Relaxed surfaces of Y2Hf2N3 (R-3m)

Miller indices refer to the conventional cell with roughly a = 3.3 Å, c = 32.1 Å. A slab's termination, or an adsorbate's site, needn't be the most stable one. Unless it was free, the lattice is the bulk crystal's, which may come from another functional.

A (10-17) slab with N added as an adsorbate (Hf12N19Y12), relaxed in RPBE with the first 26 atoms held:
43
Lattice="6.7531 0 0 -1.6883 12.8848 0 0 0 20.8314" pbc="T T F"
Y 0 1.885 6.614
Y 3.377 1.885 6.614
N 1.688 3.583 6.634
N 5.065 3.583 6.634
Hf 1.688 11.52 6.604
Hf 5.065 11.52 6.604
N 0 12.878 6.573
N 3.377 12.878 6.573
Y 0 5.279 6.758
Y 3.377 5.279 6.758
N 1.688 7.201 6.865
N 5.065 7.201 6.865
Hf 0 8.598 7.109
Hf 3.377 8.598 7.109
Hf 1.688 0.048 8.932
Hf 5.065 0.048 8.932
N 0 1.644 8.989
N 3.377 1.644 8.989
Y 1.688 3.44 9.041
Y 5.065 3.44 9.041
N 0 5.142 9.166
N 3.377 5.142 9.166
Y 1.688 6.845 9.291
Y 5.065 6.845 9.291
N 0 8.641 9.343
N 3.377 8.641 9.343
Hf 5.063 10.209 9.378
Hf 1.688 10.219 9.452
Hf 3.377 1.733 11.2
Hf -0.001 1.66 11.299
N 1.715 3.111 11.474
N 5.035 3.111 11.475
Y 0.001 5.015 11.572
Y 3.377 5.012 11.579
N 1.688 6.687 11.69
N 5.064 6.696 11.688
Y 0.005 8.41 11.72
Y 3.37 8.41 11.724
N 1.687 10.235 11.741
N 5.065 10.171 11.663
Hf -0.105 11.695 11.822
Hf 3.478 11.696 11.82
N -0.001 0.013 12.493

A (10-17) slab with N added as an adsorbate (Hf12N19Y12), relaxed in RPBE with the first 26 atoms held:
43
Lattice="6.7531 0 0 -1.6883 12.8848 0 0 0 20.8314" pbc="T T F"
Y 0 1.885 6.614
Y 3.377 1.885 6.614
N 1.688 3.583 6.634
N 5.065 3.583 6.634
Hf 1.688 11.52 6.604
Hf 5.065 11.52 6.604
N 0 12.878 6.573
N 3.377 12.878 6.573
Y 0 5.279 6.758
Y 3.377 5.279 6.758
N 1.688 7.201 6.865
N 5.065 7.201 6.865
Hf 0 8.598 7.109
Hf 3.377 8.598 7.109
Hf 1.688 0.048 8.932
Hf 5.065 0.048 8.932
N 0 1.644 8.989
N 3.377 1.644 8.989
Y 1.688 3.44 9.041
Y 5.065 3.44 9.041
N 0 5.142 9.166
N 3.377 5.142 9.166
Y 1.688 6.845 9.291
Y 5.065 6.845 9.291
N 0 8.641 9.343
N 3.377 8.641 9.343
Hf 1.688 10.214 9.376
Hf 5.068 10.212 9.375
Hf 0.015 1.715 11.215
Hf 3.358 1.718 11.215
N 1.691 3.289 11.387
N 5.067 3.179 11.488
Y 0.002 4.994 11.568
Y 3.376 4.997 11.568
N 1.686 6.717 11.702
N 5.07 6.72 11.697
Y 0.003 8.336 11.723
Y 3.377 8.36 11.734
Hf 0.002 11.461 11.731
Hf 3.379 11.563 11.713
N 1.689 0.551 11.769
N 1.76 10.22 11.819
N 4.997 10.22 11.817

A (10-17) slab with NH2 added as an adsorbate (H2Hf12N19Y12), relaxed in RPBE with the first 26 atoms held:
45
Lattice="6.7531 0 0 -1.6883 12.8848 0 0 0 20.8314" pbc="T T F"
Y 0 1.885 6.614
Y 3.377 1.885 6.614
N 1.688 3.583 6.634
N 5.065 3.583 6.634
Hf 1.688 11.52 6.604
Hf 5.065 11.52 6.604
N 0 12.878 6.573
N 3.377 12.878 6.573
Y 0 5.279 6.758
Y 3.377 5.279 6.758
N 1.688 7.201 6.865
N 5.065 7.201 6.865
Hf 0 8.598 7.109
Hf 3.377 8.598 7.109
Hf 1.688 0.048 8.932
Hf 5.065 0.048 8.932
N 0 1.644 8.989
N 3.377 1.644 8.989
Y 1.688 3.44 9.041
Y 5.065 3.44 9.041
N 0 5.142 9.166
N 3.377 5.142 9.166
Y 1.688 6.845 9.291
Y 5.065 6.845 9.291
N 0 8.641 9.343
N 3.377 8.641 9.343
Hf 1.698 10.234 9.398
Hf 5.069 10.244 9.412
Hf 3.36 1.679 11.198
Hf -0.005 1.666 11.263
N 1.679 3.085 11.45
N 5.057 3.079 11.454
Y 0.002 5.012 11.57
Y 3.379 5.01 11.568
N 1.693 6.69 11.696
N 5.067 6.694 11.696
Y 0.003 8.395 11.709
Y 3.382 8.409 11.71
N 5.101 10.257 11.732
Hf 0.072 11.617 11.725
N 1.711 10.267 11.752
Hf 3.417 11.667 11.758
N 6.425 0.264 13.027
H 0.496 0.113 13.632
H 5.71 0.633 13.665
